Relaxed point defects in NOFSr2Ca (Imm2)

Each is one defect in a periodic cell, named by the atoms that it adds and removes. Nearby atoms may have rearranged, and its site needn't be the most stable one. Unless it was free, the lattice is the bulk crystal's, which may come from another functional.

N in place of one Sr atom (Ca9F9N10O9Sr17, charge -1, atomic moments summing to 1.2 μB), loosely relaxed in r2SCAN:
54
Lattice="-10.7818 0 0 0 0 -10.8888 -5.3909 -7.7867 -5.4444" pbc="T T T"
Ca -14.414 -7.765 -14.733
Ca -7.126 -7.779 -14.73
O -12.566 -7.781 -12.97
O -8.955 -7.768 -12.943
Sr -8.924 -5.203 -12.784
Sr -12.666 -5.204 -12.713
N -6.509 -5.202 -11.621
Sr -14.446 -7.699 -11.274
Sr -3.67 -2.716 -11.277
Sr -7.109 -2.588 -11.266
Sr -10.788 -2.626 -11.167
N -10.699 -5.208 -10.941
N -3.583 -0.038 -10.91
N -14.194 -5.205 -10.747
N -7.33 -5.212 -10.644
F -8.958 -7.746 -9.254
F -5.403 -7.703 -9.274
Ca -12.511 -5.203 -9.253
Ca -5.192 -5.208 -9.276
F -8.959 -2.675 -9.256
F -5.405 -2.717 -9.275
Ca -5.382 -0.021 -9.298
F -12.539 -7.786 -9.233
Ca -9.102 -5.204 -9.182
F -12.541 -2.625 -9.233
O -10.767 -0.275 -7.614
O -14.362 -5.202 -7.458
O -10.766 -5.205 -7.487
O -7.211 -5.203 -7.452
Sr -10.753 -7.758 -7.281
Sr -10.754 -2.655 -7.284
Sr -7.196 -2.608 -7.282
Sr -3.569 -2.603 -7.308
Sr -1.718 -0.041 -5.824
Sr -12.575 -5.209 -5.697
Sr -8.969 -5.21 -5.692
Sr -5.393 -0.008 -5.725
Sr -5.395 -5.21 -5.637
N -12.563 -2.582 -5.494
N -8.977 -2.588 -5.466
N -5.368 -2.608 -5.547
F -14.262 -5.207 -3.868
F -7.281 -5.212 -3.901
Ca -10.772 -2.602 -3.849
Ca -7.127 -2.621 -3.842
Ca -3.632 -2.633 -3.847
F -10.756 -5.207 -3.748
O -5.377 -2.356 -2.172
O -12.57 -2.626 -2.082
O -8.955 -2.637 -2.051
Sr -8.965 -0.016 -1.861
Sr -1.804 -0.015 -1.839
N -10.76 -0.021 -0.1
N -7.176 -0.047 -0.052

N in place of one Sr atom (Ca9F9N10O9Sr17, charge -3), loosely relaxed in r2SCAN:
54
Lattice="-10.7818 0 0 0 0 -10.8888 -5.3909 -7.7867 -5.4444" pbc="T T T"
Ca -10.791 -7.753 -14.76
Ca -14.467 -7.687 -14.75
Ca -7.119 -7.696 -14.741
O -12.581 -7.767 -12.965
O -8.995 -7.768 -12.965
Sr -5.395 -5.178 -12.874
Sr -12.572 -5.196 -12.723
Sr -9.005 -5.195 -12.723
Sr -10.792 -7.76 -11.174
Sr -10.79 -2.724 -11.186
Sr -7.239 -2.554 -11.187
Sr -3.564 -2.55 -11.193
N -7.181 -5.182 -11.022
N -3.611 -5.179 -11.017
N -10.79 -5.248 -10.915
N -10.795 -0.487 -10.827
Ca -12.608 -5.19 -9.303
Ca -8.975 -5.192 -9.307
Ca -5.404 -5.161 -9.299
F -12.669 -7.732 -9.182
F -8.908 -7.732 -9.183
F -5.399 -7.735 -9.219
F -8.926 -2.717 -9.202
F -1.877 -2.712 -9.21
F -5.398 -2.578 -9.238
O -14.247 -5.124 -7.722
O -7.323 -5.119 -7.732
O -10.778 -5.184 -7.48
O -10.787 -0.011 -7.467
Sr -10.786 -7.727 -7.291
Sr -10.796 -2.629 -7.314
Sr -7.121 -2.673 -7.224
Sr -3.671 -2.682 -7.222
Sr -14.531 -7.604 -7.138
Sr -7.052 -7.614 -7.14
Sr -12.75 -5.174 -5.731
Sr -8.805 -5.171 -5.728
Sr -8.981 0.001 -5.729
Sr -1.814 -0.005 -5.73
N -12.581 -7.757 -5.5
N -8.995 -7.752 -5.495
N -9.001 -2.573 -5.512
N -1.797 -2.574 -5.503
N -5.394 -2.365 -5.418
N -5.408 -6.857 -5.276
F -10.791 -5.185 -3.801
Ca -10.785 -2.597 -3.85
Ca -7.182 -2.596 -3.846
Ca -3.619 -2.607 -3.839
F -14.199 -5.014 -3.64
F -7.377 -4.996 -3.633
O -12.572 -2.601 -2.091
O -9.003 -2.6 -2.089
O -5.402 -2.557 -2.045

N in place of one Sr atom (Ca9F9N10O9Sr17, charge -5), loosely relaxed in r2SCAN:
54
Lattice="-10.7818 0 0 0 0 -10.8888 -5.3909 -7.7867 -5.4444" pbc="T T T"
F -10.788 -5.214 -14.515
O -12.566 -7.749 -12.941
O -8.997 -7.735 -12.942
Sr -5.394 -5.199 -12.847
Sr -12.57 -5.204 -12.724
Sr -8.997 -5.196 -12.723
Sr -10.783 -2.57 -11.23
Sr -7.268 -2.523 -11.201
Sr -3.515 -2.521 -11.204
N -14.339 -5.204 -11.02
N -10.783 -5.183 -10.978
N -7.227 -5.208 -11.017
N -7.161 -0.002 -10.834
N -3.623 0.001 -10.827
N -10.786 -0.244 -10.699
Ca -5.389 -5.122 -9.532
Ca -12.47 -5.215 -9.34
Ca -9.091 -5.211 -9.344
F -5.393 -2.556 -9.283
Ca -8.997 -0.06 -9.251
F -12.608 -7.73 -9.22
F -8.964 -7.731 -9.224
F -8.953 -2.609 -9.222
F -1.827 -2.604 -9.221
Ca -5.396 -0.135 -9.216
Ca -1.794 -0.094 -9.249
O -13.467 -5.159 -7.493
O -10.79 -5.224 -7.451
O -8.12 -5.149 -7.483
O -10.784 -0.025 -7.412
N -5.399 -5.186 -7.343
Sr -10.78 -7.69 -7.244
Sr -10.78 -2.73 -7.246
Sr -14.614 -7.155 -7.139
Sr -6.94 -7.134 -7.133
Sr -6.964 -3.186 -7.126
Sr -3.837 -3.191 -7.126
Sr -5.393 -0.041 -5.772
Sr -8.924 -0.094 -5.744
Sr -1.863 -0.097 -5.744
Sr -12.477 -5.205 -5.506
Sr -9.097 -5.203 -5.494
N -12.553 -2.615 -5.389
N -9.023 -2.608 -5.385
N -5.396 -2.347 -5.236
Ca -7.193 -2.578 -3.802
Ca -3.599 -2.563 -3.806
Ca -10.79 -2.467 -3.768
F -10.784 -0.079 -3.812
F -14.269 -5.196 -3.641
F -7.299 -5.105 -3.638
O -12.569 -2.671 -2.064
O -9.001 -2.651 -2.059
O -5.387 -2.583 -1.955

N in place of one Sr atom (Ca9F9N10O9Sr17, charge +2, atomic moments summing to 0.7 μB), relaxed in r2SCAN:
54
Lattice="-10.7818 0 0 0 0 -10.8888 -5.3909 -7.7867 -5.4444" pbc="T T T"
Ca -14.427 -7.711 -14.711
Ca -10.782 -7.744 -14.731
Ca -7.132 -7.715 -14.71
O -12.612 -7.722 -12.921
O -8.949 -7.723 -12.924
Sr -12.634 -5.192 -12.803
Sr -8.925 -5.191 -12.805
N -5.402 -5.202 -11.582
Sr -10.777 -2.601 -11.15
Sr -7.116 -2.505 -11.229
Sr -3.654 -2.504 -11.233
N -6.591 -5.193 -11.128
N -4.207 -5.189 -11.145
N -10.78 -5.194 -10.938
F -12.656 -7.566 -9.299
F -8.901 -7.565 -9.299
F -5.387 -7.602 -9.255
F -12.657 -2.82 -9.297
F -8.899 -2.818 -9.298
F -5.385 -2.778 -9.255
Ca -12.431 -5.191 -9.175
Ca -9.117 -5.19 -9.178
Ca -5.386 -5.191 -8.945
O -14.334 -5.189 -7.596
O -10.777 -5.194 -7.581
O -7.22 -5.189 -7.593
O -10.779 -0.275 -7.571
Sr -10.776 -7.74 -7.3
Sr -10.777 -2.648 -7.3
Sr -7.186 -2.57 -7.276
Sr -3.585 -2.569 -7.276
Sr -9.049 -0.09 -5.785
Sr -1.733 -0.094 -5.786
Sr -12.592 -5.195 -5.715
Sr -8.964 -5.192 -5.716
Sr -5.39 -0.002 -5.715
N -5.389 -7.765 -5.523
Sr -5.388 -5.197 -5.548
N -12.562 -2.585 -5.477
N -8.993 -2.584 -5.48
N -5.387 -2.625 -5.516
F -14.259 -5.187 -3.867
F -7.3 -5.191 -3.867
Ca -7.14 -2.657 -3.818
Ca -3.64 -2.659 -3.816
Ca -10.778 -2.635 -3.844
F -10.781 -5.19 -3.711
O -5.386 -2.327 -2.127
O -12.602 -2.658 -2.031
O -8.948 -2.657 -2.029
Sr -8.974 -0.025 -1.835
Sr -1.801 -0.027 -1.836
N -7.175 -0.014 -0.034
N -3.605 -0.016 -0.033

N in place of one Sr atom (Ca9F9N10O9Sr17, charge -2, atomic moments summing to 0.6 μB), loosely relaxed in r2SCAN:
54
Lattice="-10.7818 0 0 0 0 -10.8888 -5.3909 -7.7867 -5.4444" pbc="T T T"
Ca -10.786 -7.752 -14.749
Ca -14.347 -7.709 -14.717
Ca -7.217 -7.7 -14.725
O -12.593 -7.764 -12.992
O -8.985 -7.763 -12.989
Sr -5.399 -5.177 -12.842
Sr -12.574 -5.184 -12.72
Sr -9 -5.185 -12.722
Sr -10.792 -7.749 -11.192
Sr -10.793 -2.714 -11.197
Sr -7.227 -2.572 -11.185
Sr -3.572 -2.569 -11.183
N -7.189 -5.185 -11.006
N -3.608 -5.183 -11.01
N -10.786 -5.209 -10.913
N -10.789 -0.429 -10.805
Ca -12.601 -5.18 -9.299
Ca -8.977 -5.178 -9.296
Ca -5.397 -5.17 -9.296
F -12.665 -7.728 -9.178
F -8.914 -7.729 -9.179
F -5.398 -7.743 -9.195
F -1.856 -2.657 -9.207
F -8.941 -2.643 -9.205
F -5.398 -2.574 -9.233
O -14.239 -5.161 -7.718
O -7.336 -5.17 -7.712
O -10.789 -5.183 -7.48
O -0.005 0 -7.521
Sr -10.791 -7.731 -7.3
Sr -10.79 -2.626 -7.306
Sr -14.444 -7.635 -7.184
Sr -7.141 -7.644 -7.195
Sr -7.121 -2.703 -7.22
Sr -3.675 -2.698 -7.22
Sr -12.732 -5.168 -5.724
Sr -8.853 -5.165 -5.724
Sr -8.984 -0.002 -5.733
Sr -1.814 -0.006 -5.735
N -12.583 -7.76 -5.494
N -8.993 -7.757 -5.498
N -8.993 -2.577 -5.508
N -1.802 -2.58 -5.505
N -5.4 -2.352 -5.428
N -5.39 -6.883 -5.272
Ca -10.789 -2.588 -3.861
Ca -3.636 -2.606 -3.852
F -10.792 -5.181 -3.797
Ca -7.169 -2.604 -3.849
F -14.207 -5.053 -3.635
F -7.373 -5.044 -3.639
O -9.014 -2.571 -2.081
O -1.78 -2.569 -2.081
O -5.398 -2.561 -2.045

N in place of one Sr atom (Ca9F9N10O9Sr17, charge -4, atomic moments summing to 0.7 μB), relaxed in r2SCAN:
54
Lattice="-10.7818 0 0 0 0 -10.8888 -5.3909 -7.7867 -5.4444" pbc="T T T"
N -12.565 -7.784 -16.317
N -9 -7.784 -16.313
O -12.567 -7.765 -12.945
O -8.996 -7.757 -12.945
Sr -5.39 -5.194 -12.842
Sr -12.568 -5.195 -12.726
Sr -9.002 -5.192 -12.725
Sr -10.784 -2.605 -11.209
Sr -7.254 -2.543 -11.182
Sr -3.53 -2.542 -11.187
N -14.355 -5.198 -11.013
N -10.784 -5.187 -10.96
N -7.211 -5.198 -11.012
N -10.784 -0.281 -10.693
Ca -5.388 -5.166 -9.485
Ca -12.497 -5.201 -9.315
Ca -9.067 -5.198 -9.318
F -5.391 -2.542 -9.256
F -12.63 -7.74 -9.192
F -8.936 -7.742 -9.193
F -8.923 -2.619 -9.185
F -1.86 -2.614 -9.187
Ca -8.998 -0.055 -9.239
Ca -5.395 -0.095 -9.234
Ca -1.793 -0.071 -9.239
O -13.691 -5.187 -7.552
O -10.79 -5.196 -7.467
O -7.893 -5.181 -7.542
O -10.783 -0.018 -7.413
Sr -10.781 -7.72 -7.266
Sr -10.784 -2.671 -7.262
N -5.398 -5.2 -7.224
Sr -14.581 -7.346 -7.111
Sr -6.982 -7.331 -7.108
Sr -6.993 -3.033 -7.112
Sr -3.803 -3.036 -7.111
Sr -5.393 -0.002 -5.759
Sr -8.928 -0.071 -5.729
Sr -1.858 -0.073 -5.729
Sr -12.536 -5.199 -5.58
Sr -9.041 -5.197 -5.572
N -12.57 -2.611 -5.429
N -9.005 -2.608 -5.429
N -5.394 -2.319 -5.251
Ca -7.183 -2.578 -3.797
Ca -3.609 -2.569 -3.796
Ca -10.788 -2.495 -3.794
F -10.785 -0.079 -3.803
F -10.788 -5.217 -3.691
F -14.257 -5.178 -3.644
F -7.312 -5.126 -3.64
O -12.563 -2.625 -2.064
O -9.005 -2.614 -2.06
O -5.392 -2.577 -1.968

N in place of one Ca atom (Ca8F9N10O9Sr18, charge +1), loosely relaxed in r2SCAN:
54
Lattice="-10.7818 0 0 0 0 -10.8888 -5.3909 -7.7867 -5.4444" pbc="T T T"
Ca -10.776 -7.773 -14.657
Ca -14.372 -7.748 -14.705
Ca -7.189 -7.745 -14.71
F -10.776 -5.19 -14.445
Sr -5.391 -5.015 -13.298
O -12.634 -7.713 -12.829
O -8.923 -7.718 -12.83
Sr -12.6 -5.202 -12.618
Sr -8.954 -5.205 -12.612
Sr -14.512 -7.786 -11.076
N -6.578 -5.166 -11.105
N -4.238 -5.154 -11.094
Sr -10.775 -2.575 -11.12
Sr -7.101 -2.551 -11.087
Sr -3.666 -2.554 -11.086
N -7.155 -0.036 -10.877
N -3.622 -0.038 -10.881
N -5.403 -5.717 -10.777
N -10.78 -5.195 -10.847
F -12.616 -7.693 -9.221
F -8.943 -7.692 -9.224
F -12.615 -2.736 -9.226
F -8.942 -2.736 -9.23
Ca -12.478 -5.198 -9.057
Ca -9.073 -5.196 -9.06
F -5.386 -2.321 -9.129
O -10.782 -0.021 -7.563
O -10.775 -5.185 -7.496
O -14.074 -5.187 -7.408
O -7.482 -5.184 -7.405
Sr -14.357 -7.77 -7.251
Sr -7.197 -7.769 -7.256
Sr -7.208 -2.588 -7.261
Sr -3.572 -2.591 -7.261
Sr -10.775 -7.78 -7.229
Sr -10.774 -2.576 -7.241
Sr -5.387 -5.185 -6.111
Sr -5.391 -0.028 -5.676
Sr -12.528 -5.183 -5.607
Sr -9.027 -5.185 -5.605
Sr -1.66 -0.005 -5.624
N -5.389 -7.716 -5.459
N -5.39 -2.667 -5.444
N -9.009 -2.555 -5.441
N -1.767 -2.553 -5.447
Ca -10.782 -2.642 -3.77
Ca -7.225 -2.538 -3.842
Ca -3.553 -2.546 -3.841
F -14.185 -5.196 -3.723
F -7.377 -5.207 -3.724
F -10.775 -0.379 -3.58
O -5.387 -2.514 -2.106
O -8.909 -2.672 -1.945
O -1.861 -2.672 -1.944

N in place of one Ca atom (Ca8F9N10O9Sr18, charge +3), loosely relaxed in r2SCAN:
54
Lattice="-10.7818 0 0 0 0 -10.8888 -5.3909 -7.7867 -5.4444" pbc="T T T"
Ca -14.349 -7.767 -14.74
Ca -7.219 -7.763 -14.74
F -10.79 -5.192 -14.509
Sr -5.392 -5.191 -13.278
O -12.627 -7.707 -12.88
O -8.935 -7.706 -12.88
O -5.391 -7.636 -12.864
Sr -12.507 -5.196 -12.711
Sr -9.071 -5.196 -12.731
Sr -10.783 -2.551 -11.13
Sr -7.17 -2.479 -11.116
Sr -3.598 -2.473 -11.113
N -10.776 -5.192 -10.889
N -7.168 -0.049 -10.913
N -3.616 -0.044 -10.918
N -4.159 -5.189 -10.665
N -6.532 -5.196 -10.603
N -5.345 -5.194 -10.564
F -12.604 -7.682 -9.232
F -8.957 -7.678 -9.231
F -12.602 -2.711 -9.227
F -8.957 -2.714 -9.23
F -5.387 -2.374 -9.206
Ca -5.392 -0.023 -9.247
Ca -12.456 -5.196 -9.054
Ca -9.113 -5.194 -9.047
O -10.785 -5.195 -7.497
O -14.092 -5.198 -7.429
O -7.473 -5.193 -7.426
Sr -14.375 -7.752 -7.299
Sr -7.183 -7.744 -7.298
Sr -10.781 -2.589 -7.263
Sr -7.183 -2.647 -7.299
Sr -3.597 -2.647 -7.302
Sr -5.39 -5.199 -6.076
Sr -8.999 -0.124 -5.67
Sr -5.393 -0.054 -5.69
Sr -1.784 -0.118 -5.67
Sr -12.539 -5.193 -5.63
Sr -9.03 -5.193 -5.63
N -9 -2.557 -5.468
N -1.78 -2.549 -5.473
N -5.389 -7.716 -5.437
N -5.391 -2.673 -5.435
Ca -10.786 -2.574 -3.808
Ca -7.216 -2.611 -3.843
Ca -3.568 -2.615 -3.85
F -10.779 -0.221 -3.76
F -14.225 -5.191 -3.712
F -7.338 -5.197 -3.713
O -5.386 -2.752 -1.97
O -12.621 -2.678 -1.996
O -8.935 -2.682 -1.989
Sr -5.392 -0.019 -1.823

N in place of one Ca atom (Ca8F9N10O9Sr18, charge -1, atomic moments summing to 1.2 μB), relaxed in r2SCAN:
54
Lattice="-10.7818 0 0 0 0 -10.8888 -5.3909 -7.7867 -5.4444" pbc="T T T"
Ca -7.169 -7.753 -14.722
Ca -14.353 -7.742 -14.72
O -8.956 -7.773 -12.927
O -5.393 -7.756 -12.899
Sr -12.506 -5.19 -12.768
Sr -9.081 -5.193 -12.827
Sr -5.286 -5.191 -12.657
N -7.428 -5.192 -11.155
Sr -10.783 -2.589 -11.168
Sr -14.381 -7.74 -11.094
N -14.145 -5.19 -11.122
Sr -3.593 -2.65 -11.102
Sr -7.155 -2.552 -11.105
N -10.707 -5.193 -10.912
N -6.57 -5.217 -10.218
Ca -12.631 -5.187 -9.3
Ca -5.373 -0.025 -9.269
F -12.557 -7.777 -9.209
F -8.96 -7.71 -9.224
Ca -9.056 -5.19 -9.174
F -8.961 -2.67 -9.224
F -12.557 -2.601 -9.209
F -5.37 -2.323 -9.191
O -10.752 -5.189 -7.505
O -7.172 -0.017 -7.512
O -14.153 -5.192 -7.366
Sr -14.378 -7.727 -7.304
Sr -7.162 -7.712 -7.295
O -7.398 -5.187 -7.284
Sr -7.163 -2.664 -7.291
Sr -3.599 -2.66 -7.307
Sr -10.754 -2.582 -7.261
Sr -5.378 -5.197 -5.847
Sr -12.516 -5.195 -5.692
Sr -1.764 -0.052 -5.663
Sr -5.394 -0.019 -5.723
Sr -9.019 -5.195 -5.64
N -8.968 -2.583 -5.466
N -5.364 -2.6 -5.456
N -1.786 -2.57 -5.482
F -10.775 -5.179 -3.78
F -7.149 -5.189 -3.756
F -3.602 -5.19 -3.769
Ca -10.764 -2.57 -3.829
Ca -7.169 -2.619 -3.831
Ca -3.573 -2.636 -3.83
F -10.759 -0.272 -3.743
O -1.779 -2.569 -2.071
O -8.952 -2.607 -2.036
O -5.394 -2.622 -2.007
Sr -5.362 -0.01 -1.818
N -10.755 0.001 -0.013
N -7.175 -0.031 -0.039
N -3.578 -0.015 -0.022

N in place of one Ca atom (Ca8F9N10O9Sr18, charge -3), loosely relaxed in r2SCAN:
54
Lattice="-10.7818 0 0 0 0 -10.8888 -5.3909 -7.7867 -5.4444" pbc="T T T"
Ca -14.337 -7.769 -14.689
Ca -7.169 -7.751 -14.697
O -16.131 -7.772 -12.894
Sr -9.098 -5.194 -12.863
Sr -12.513 -5.193 -12.745
Sr -5.385 -5.193 -12.513
N -7.57 -5.2 -11.293
Sr -10.745 -7.783 -11.162
Sr -10.753 -2.614 -11.163
Sr -14.376 -7.711 -11.065
Sr -7.128 -7.672 -11.068
Sr -7.134 -2.73 -11.071
Sr -3.595 -2.681 -11.067
N -14.081 -5.189 -11.049
N -10.775 -5.197 -10.907
N -10.742 -0.01 -10.88
N -7.165 -0.033 -10.902
N -6.622 -5.208 -10.281
Ca -12.556 -5.194 -9.295
Ca -8.859 -5.197 -9.314
Ca -5.366 -0.034 -9.261
F -8.964 -7.758 -9.198
F -12.54 -2.576 -9.18
F -8.965 -2.628 -9.196
F -5.322 -2.303 -9.151
O -10.75 -5.188 -7.469
O -7.167 -0.03 -7.494
O -3.604 -0.043 -7.532
Sr -14.35 -7.753 -7.26
Sr -7.133 -7.695 -7.284
O -14.161 -5.194 -7.321
Sr -7.132 -2.69 -7.284
Sr -3.571 -2.634 -7.263
O -7.316 -5.188 -7.176
Sr -10.749 -2.569 -7.231
Sr -5.346 -5.199 -5.763
Sr -12.511 -5.197 -5.674
Sr -9.022 -5.197 -5.651
N -12.561 -2.583 -5.46
N -8.954 -2.586 -5.464
N -5.355 -2.593 -5.436
F -10.812 -5.193 -3.821
F -7.136 -5.198 -3.807
Ca -10.756 -2.556 -3.819
Ca -7.167 -2.632 -3.805
Ca -3.555 -2.615 -3.803
F -14.371 -5.194 -3.744
F -10.707 -0.282 -3.693
F -7.148 -0.023 -3.736
O -8.992 -2.556 -2.08
O -1.774 -2.562 -2.056
O -5.355 -2.609 -2.003
Sr -5.358 -0.027 -1.787
N -3.561 -0.015 -0.022

N in place of one Ca atom (Ca8F9N10O9Sr18, charge +2, atomic moments summing to 0.7 μB), relaxed in r2SCAN:
54
Lattice="-10.7818 0 0 0 0 -10.8888 -5.3909 -7.7867 -5.4444" pbc="T T T"
Ca -14.358 -7.768 -14.733
Ca -7.211 -7.765 -14.733
F -10.79 -5.19 -14.483
Sr -5.388 -5.194 -13.181
O -12.63 -7.712 -12.865
O -8.929 -7.707 -12.864
O -5.391 -7.724 -12.917
Sr -12.557 -5.194 -12.672
Sr -9.033 -5.193 -12.694
Sr -10.78 -2.566 -11.131
Sr -7.146 -2.521 -11.103
Sr -3.63 -2.51 -11.104
N -10.776 -5.196 -10.875
N -6.518 -5.195 -10.861
N -4.129 -5.195 -10.916
N -7.168 -0.053 -10.907
N -3.618 -0.045 -10.907
N -5.316 -5.185 -10.452
F -12.607 -7.68 -9.231
F -8.957 -7.673 -9.23
F -12.606 -2.711 -9.228
F -8.959 -2.715 -9.228
F -5.388 -2.336 -9.17
Ca -5.398 -0.011 -9.238
Ca -12.497 -5.195 -9.068
Ca -9.087 -5.193 -9.058
O -10.787 -5.194 -7.503
O -14.091 -5.194 -7.405
O -7.476 -5.193 -7.402
Sr -14.374 -7.756 -7.289
Sr -7.19 -7.749 -7.289
Sr -10.783 -2.589 -7.254
Sr -7.188 -2.644 -7.288
Sr -3.595 -2.639 -7.29
Sr -5.392 -5.2 -6.054
Sr -9.028 -0.091 -5.666
Sr -1.758 -0.081 -5.661
Sr -5.391 -0.046 -5.688
Sr -12.535 -5.194 -5.622
Sr -9.034 -5.193 -5.62
N -5.391 -7.737 -5.452
N -9.004 -2.556 -5.459
N -1.779 -2.547 -5.463
N -5.391 -2.656 -5.45
Ca -10.79 -2.589 -3.797
Ca -7.207 -2.612 -3.842
Ca -3.578 -2.613 -3.842
F -14.241 -5.19 -3.738
F -7.321 -5.195 -3.734
F -10.78 -0.259 -3.728
O -12.629 -2.671 -1.978
O -8.926 -2.676 -1.974
O -5.389 -2.665 -2.022
Sr -5.393 -0.018 -1.813

N in place of one Ca atom (Ca8F9N10O9Sr18, charge -2, atomic moments summing to 0.6 μB), loosely relaxed in r2SCAN:
54
Lattice="-10.7818 0 0 0 0 -10.8888 -5.3909 -7.7867 -5.4444" pbc="T T T"
Ca -14.343 -7.752 -14.712
Ca -7.173 -7.747 -14.715
O -5.372 -7.76 -12.9
Sr -9.096 -5.191 -12.851
Sr -12.513 -5.189 -12.767
Sr -5.333 -5.193 -12.612
N -7.515 -5.196 -11.246
Sr -10.767 -2.597 -11.171
Sr -14.381 -7.73 -11.082
Sr -7.134 -7.714 -11.073
N -14.137 -5.189 -11.104
Sr -7.14 -2.679 -11.074
Sr -3.6 -2.657 -11.088
N -10.741 -5.194 -10.91
N -6.618 -5.209 -10.273
Ca -12.612 -5.188 -9.301
Ca -5.373 -0.024 -9.272
F -12.552 -7.783 -9.202
F -8.975 -7.727 -9.21
Ca -9.006 -5.189 -9.225
F -8.977 -2.654 -9.209
F -12.554 -2.597 -9.204
F -5.339 -2.299 -9.171
O -10.743 -5.189 -7.509
O -7.174 -0.021 -7.5
O -3.6 -0.026 -7.524
O -14.154 -5.192 -7.368
Sr -14.358 -7.755 -7.282
Sr -7.148 -7.704 -7.299
O -7.37 -5.187 -7.26
Sr -7.149 -2.673 -7.298
Sr -3.579 -2.627 -7.286
Sr -10.765 -2.565 -7.247
Sr -5.365 -5.197 -5.838
Sr -12.517 -5.194 -5.698
Sr -9.02 -5.194 -5.658
Sr -5.373 -0.012 -5.725
N -16.142 -7.785 -5.453
N -8.965 -2.588 -5.477
N -5.363 -2.603 -5.452
N -1.788 -2.58 -5.473
F -10.8 -5.187 -3.817
F -7.149 -5.191 -3.783
F -3.609 -5.192 -3.763
Ca -10.765 -2.563 -3.829
Ca -7.174 -2.625 -3.825
Ca -3.562 -2.627 -3.824
F -10.722 -0.284 -3.711
O -8.984 -2.568 -2.073
O -1.782 -2.562 -2.06
O -5.378 -2.619 -2.01
Sr -5.373 -0.029 -1.802
N -7.174 -0.031 -0.027
N -3.57 -0.009 -0.034

Sr in place of one F atom (Ca9F8N9O9Sr19, charge +1), loosely relaxed in r2SCAN:
54
Lattice="-10.7818 0 0 0 0 -10.8888 -5.3909 -7.7867 -5.4444" pbc="T T T"
Ca -10.779 -7.752 -14.671
Ca -14.351 -7.725 -14.669
Ca -7.205 -7.725 -14.677
F -10.776 -5.404 -14.549
O -5.39 -7.71 -12.952
O -12.574 -7.746 -12.915
O -8.982 -7.747 -12.92
Sr -12.565 -5.111 -12.694
Sr -8.997 -5.108 -12.686
Sr -5.379 -5.123 -12.681
Sr -14.365 -7.675 -11.134
Sr -10.774 -7.709 -11.125
Sr -7.191 -7.671 -11.131
Sr -10.782 -2.57 -11.05
Sr -7.144 -2.533 -11.094
Sr -3.63 -2.536 -11.097
N -7.219 -5.108 -10.927
N -3.553 -5.109 -10.927
N -10.784 -5.119 -10.819
Ca -5.386 -5.229 -9.259
Ca -12.637 -5.149 -9.263
Ca -8.927 -5.15 -9.275
F -12.545 -7.74 -9.178
F -9.012 -7.736 -9.175
F -8.95 -2.519 -9.185
F -5.385 -2.462 -9.15
F -1.827 -2.522 -9.184
O -7.144 -5.117 -7.52
O -3.637 -5.118 -7.516
Sr -10.779 -2.333 -7.504
Sr -14.352 -7.779 -7.222
Sr -7.205 -7.781 -7.215
Sr -10.781 -7.702 -7.217
O -10.777 -5.068 -7.218
Sr -7.17 -2.525 -7.243
Sr -3.602 -2.528 -7.24
Sr -12.93 -5.338 -5.738
Sr -8.629 -5.333 -5.733
Sr -5.393 -5.133 -5.71
N -9.007 -2.571 -5.464
N -1.77 -2.558 -5.457
N -12.587 -7.729 -5.441
N -8.974 -7.727 -5.441
N -5.383 -7.744 -5.436
N -5.389 -2.569 -5.437
Ca -10.785 -3.875 -5.278
Ca -7.151 -2.528 -3.784
Ca -3.629 -2.532 -3.782
F -7.147 -5.168 -3.723
F -3.628 -5.167 -3.728
Sr -10.781 -1.98 -3.468
O -5.39 -2.52 -2.047
O -8.916 -2.526 -1.941
O -1.862 -2.526 -1.939

Sr in place of one F atom (Ca9F8N9O9Sr19, charge +3), relaxed in r2SCAN:
54
Lattice="-10.7818 0 0 0 0 -10.8888 -5.3909 -7.7867 -5.4444" pbc="T T T"
Ca -14.291 -7.762 -14.784
Ca -7.27 -7.764 -14.785
O -12.475 -7.77 -13.114
O -9.086 -7.77 -13.116
Sr -5.39 -5.254 -12.65
Sr -12.594 -5.125 -12.676
Sr -8.961 -5.126 -12.675
Sr -7.621 -7.631 -11.356
Sr -13.939 -7.63 -11.348
Sr -10.781 -7.777 -11.181
Sr -7.177 -2.584 -11.155
Sr -3.595 -2.585 -11.157
Sr -10.778 -2.546 -11.052
N -14.368 -5.206 -10.871
N -10.78 -5.199 -10.943
N -7.195 -5.204 -10.868
Ca -5.388 -0.007 -9.319
F -12.548 -7.751 -9.211
F -9.008 -7.753 -9.215
Ca -12.567 -5.173 -9.236
Ca -8.995 -5.171 -9.232
Ca -5.389 -5.002 -9.236
F -5.389 -2.589 -9.204
F -8.965 -2.536 -9.17
F -1.812 -2.543 -9.172
O -10.779 -5.125 -7.469
O -7.189 -5.132 -7.466
O -3.585 -5.132 -7.468
Sr -10.778 -7.769 -7.32
Sr -10.779 -2.577 -7.3
Sr -7.185 -2.606 -7.252
Sr -3.595 -2.605 -7.256
Sr -14.336 -7.754 -7.224
Sr -7.223 -7.749 -7.227
O -10.777 -0.027 -7.053
Sr -12.588 -5.193 -5.724
Sr -8.968 -5.191 -5.727
Sr -5.385 -5.185 -5.655
N -12.611 -7.763 -5.557
N -8.948 -7.77 -5.556
N -5.391 -2.542 -5.479
N -5.389 -7.762 -5.427
N -9.097 -2.437 -5.318
N -1.688 -2.431 -5.332
Sr -10.788 -0.873 -4.662
F -10.778 -5.392 -3.796
F -7.221 -5.191 -3.751
Ca -7.164 -2.559 -3.79
Ca -3.613 -2.555 -3.794
F -14.339 -5.183 -3.746
Ca -10.769 -3.218 -3.508
O -12.501 -2.605 -2.046
O -9.046 -2.612 -2.039
O -5.386 -2.589 -2.043
